Relaxed structures: In0.5Al0.1875Ga0.3125P0.875Sb0.125/Al0.8125Ga0.1875P0.75Sb0.25 on GaAs(001)

Each layer is strained to the substrate's lattice, and an alloy is one quasirandom cell.

Bulk In0.5Al0.1875Ga0.3125P0.875Sb0.125, strained in its (001) plane (3 Al, 5 Ga, 8 In, 14 P and 2 Sb atoms), relaxed in r2SCAN+rVV10:
32
Lattice="7.9917 0 0 0 7.9917 0 0 0 11.6737" pbc="T T T"
Ga 0.035 4.046 0.649
Ga 3.968 4.03 0.671
In 0.02 7.942 0.686
Al 3.979 7.955 0.699
P 6.012 4.025 1.927
P 1.987 4.127 2.043
P 5.896 7.954 2.025
P 2.102 7.856 2.149
In 6.066 2.006 3.43
In 1.942 2.027 3.475
Al 2.026 5.96 3.586
In 5.957 5.976 3.568
P 0.091 6.021 4.947
P 7.974 1.948 5.048
P 3.902 5.928 5.074
Sb 4.033 2.061 5.212
In 7.902 4.016 6.468
Ga 4.094 4.178 6.62
In 0.028 7.946 6.619
In 3.952 7.823 6.769
P 5.931 4.14 8.06
Sb 2.057 4.015 8.155
P 6.025 7.873 8.191
P 1.953 7.979 8.312
In 5.957 2.045 9.538
Ga 5.989 5.969 9.564
Ga 2.024 1.921 9.669
Al 2 6.089 9.692
P 7.968 5.902 10.884
P 0.077 2.087 10.988
P 4.017 6.01 10.974
P 3.913 1.981 11.088

A superlattice of the two layers (24 Al, 12 Ga, 12 In, 38 P and 10 Sb atoms), relaxed in r2SCAN:
96
Lattice="7.9917 0 0 0 7.9917 0 0 0 34.3106" pbc="T T T"
Ga 0.038 4.021 0.554
Ga 3.984 3.88 0.699
In 0.065 7.941 0.675
Al 3.965 0.105 0.819
P 6.05 3.996 1.908
P 1.967 4.079 2.013
P 5.945 7.972 2.036
P 2.081 7.897 2.213
In 6.127 2.009 3.45
In 1.897 2.052 3.536
In 5.964 5.963 3.539
Al 2.026 5.936 3.558
P 0.095 6.012 4.929
P 3.905 5.921 5.041
P 7.969 1.953 5.124
Sb 4.051 2.072 5.184
In 7.905 4.041 6.489
Ga 4.1 4.181 6.596
In 0.032 7.92 6.629
In 3.951 7.826 6.735
P 5.921 4.149 8.048
Sb 2.075 4.025 8.146
P 6.014 7.871 8.177
P 1.966 7.98 8.303
In 5.95 2.051 9.513
Ga 5.977 5.968 9.546
Ga 2.029 1.929 9.657
Al 2.007 6.094 9.682
P 7.96 5.898 10.85
P 0.07 2.109 10.96
P 4.021 6.013 10.958
P 3.917 1.994 11.077
Ga 3.965 4.047 12.338
Ga 0.026 4.062 12.313
Al 3.989 7.958 12.342
In 7.982 7.951 12.295
P 6.005 4.045 13.604
P 1.983 4.148 13.707
P 2.078 7.842 13.723
P 5.899 7.964 13.675
In 1.94 1.99 15.041
In 6.053 2.014 15.089
Al 2.003 6.018 15.224
In 5.966 6.003 15.24
P 0.017 1.93 16.657
P 0.099 6.04 16.656
P 3.88 6.067 16.716
Sb 3.977 2.019 16.823
Al 0.019 3.965 17.828
Al 0.025 0.011 18.08
Ga 3.95 4.22 18.133
Ga 3.951 7.872 18.28
Sb 6.07 4.002 19.549
P 6.049 7.98 19.473
Sb 1.889 3.981 19.617
P 1.921 7.99 19.581
Al 5.996 1.805 21.008
Al 1.781 6.141 21.032
Al 6.186 6.177 20.957
Al 1.985 1.834 21.105
P 4.029 1.883 22.387
P 7.948 1.919 22.405
Sb 4.014 6.019 22.366
P 7.944 6.069 22.503
Al 7.852 3.967 23.685
Al 4.155 3.818 23.756
Al 7.97 0.027 23.863
Ga 4.001 0.076 23.922
P 1.98 0.026 25.189
P 6 0.017 25.201
Sb 1.993 3.975 25.196
P 6.018 3.961 25.21
Al 6.004 1.953 26.545
Al 5.991 6.027 26.518
Al 2 6.161 26.634
Al 1.99 1.835 26.667
P 4.028 1.916 27.898
P 7.96 1.905 27.893
P 4.026 6.076 27.898
P 7.96 6.078 27.903
Al 7.989 3.971 29.033
Ga 4.007 3.994 29.07
Ga 4.046 0.006 29.373
Al 7.961 0.028 29.355
Sb 1.997 3.954 30.643
P 1.987 0.043 30.678
Sb 6.006 3.95 30.678
P 6.023 0.046 30.759
Al 1.894 6.124 32.044
Al 6.119 6.113 32.097
Al 2.019 1.869 32.216
Al 5.983 1.878 32.282
P 0.035 2.031 33.532
P 0.031 5.941 33.452
P 3.971 1.933 33.631
Sb 3.988 6.033 33.573
